Relaxed crystal structures

Li5Mn2Ir7Ga6 (P-4m2), relaxed in PBE:
{"group": "P-4m2", "cell": {"a": 4.142, "c": 15.952}, "sites": [["Mn", "2g", 0, 0.5, -0.0015], ["Ir", "2e", 0, 0, 0.0996], ["Ir", "2f", 0.5, 0.5, 0.0972], ["Ga", "2g", 0, 0.5, 0.1964], ["Li", "2g", 0, 0.5, 0.8019], ["Ir", "2e", 0, 0, 0.3022], ["Li", "2f", 0.5, 0.5, 0.294], ["Ga", "2g", 0, 0.5, 0.399], ["Ga", "2g", 0, 0.5, 0.6034], ["Li", "1d", 0, 0, 0.5], ["Ir", "1c", 0.5, 0.5, 0.5]]}
